Relaxed crystal structures

Sc4Hf3O12 (R3), relaxed in HSE06:
{"group": "R3", "cell": {"a": 9.355, "c": 8.656}, "sites": [["Sc", "3a", 0, 0, 0], ["Sc", "9b", 0.1182, 0.4124, 0.0093], ["Hf", "9b", 0.8776, 0.5942, 0.9762], ["O", "9b", 0.2178, 0.0381, 0.1039], ["O", "9b", 0.799, 0.9776, 0.8763], ["O", "9b", 0.1583, 0.4576, 0.2681], ["O", "9b", 0.8559, 0.5508, 0.7198]]}

Ca3Sc2Si3O12 (Ia-3d), relaxed in HSE06:
{"group": "Ia-3d", "cell": {"a": 12.251}, "sites": [["Ca", "24c", 0.125, 0, 0.25], ["Sc", "16a", 0, 0, 0], ["Si", "24d", 0.375, 0, 0.25], ["O", "96h", 0.0402, 0.0496, 0.6585]]}

Sc4Hf3O12 (R-3), relaxed in HSE06:
{"group": "R-3", "cell": {"a": 9.36, "c": 17.368}, "sites": [["Sc", "6c", 0, 0, 0.2451], ["Sc", "18f", 0.246, 0.0299, 0.0721], ["Hf", "18f", 0.2653, 0.0531, 0.5772], ["O", "18f", 0.2169, 0.0216, 0.9471], ["O", "18f", 0.2003, 0.0162, 0.1885], ["O", "18f", 0.215, 0.0376, 0.6961], ["O", "18f", 0.2077, 0.0373, 0.4445]]}

Mg2ScTaO6 (R3), relaxed in HSE06:
{"group": "R3", "cell": {"a": 5.198, "c": 14.042}, "sites": [["Ta", "3a", 0, 0, 0.158], ["Mg", "3a", 0, 0, 0.3653], ["Sc", "3a", 0, 0, 0.6532], ["Mg", "3a", 0, 0, 0.8666], ["O", "9b", 0.2915, 0.9944, 0.2559], ["O", "9b", 0.6772, 0.977, 0.7601]]}

ScRhO3 (R-3), relaxed in HSE06:
{"group": "R-3", "cell": {"a": 5.264, "c": 13.798}, "sites": [["Sc", "6c", 0, 0, 0.3594], ["Rh", "6c", 0, 0, 0.1577], ["O", "18f", 0.3049, 0.0059, 0.2478]]}

Sc4Zr3O12 (R3), relaxed in HSE06:
{"group": "R3", "cell": {"a": 9.372, "c": 8.673}, "sites": [["Sc", "3a", 0, 0, 0], ["Sc", "9b", 0.1182, 0.4127, 0.0084], ["Zr", "9b", 0.8777, 0.5949, 0.9747], ["O", "9b", 0.2169, 0.0373, 0.1031], ["O", "9b", 0.7991, 0.9775, 0.8754], ["O", "9b", 0.1568, 0.4564, 0.2664], ["O", "9b", 0.8553, 0.5502, 0.7184]]}

Sc4Zr3O12 (R-3), relaxed in HSE06:
{"group": "R-3", "cell": {"a": 9.396, "c": 17.291}, "sites": [["Sc", "3a", 0, 0, 0], ["Sc", "3b", 0, 0, 0.5], ["Sc", "18f", 0.7454, 0.9571, 0.1755], ["Zr", "18f", 0.2602, 0.0453, 0.325], ["O", "18f", 0.7845, 0.9591, 0.0544], ["O", "18f", 0.2165, 0.031, 0.1993], ["O", "18f", 0.2016, 0.017, 0.4405], ["O", "18f", 0.7896, 0.9692, 0.3068]]}

Sc4Zr3O12 (R3), relaxed in HSE06:
{"group": "R3", "cell": {"a": 8.884, "c": 10.662}, "sites": [["Sc", "3a", 0, 0, 0], ["Sc", "9b", 0.0446, 0.2702, 0.2042], ["Zr", "9b", 0.9476, 0.7242, 0.7858], ["O", "9b", 0.0239, 0.2426, 0.3932], ["O", "9b", 0.9835, 0.7627, 0.5989], ["O", "9b", 0.1888, 0.1601, 0.1222], ["O", "9b", 0.815, 0.8475, 0.8661]]}
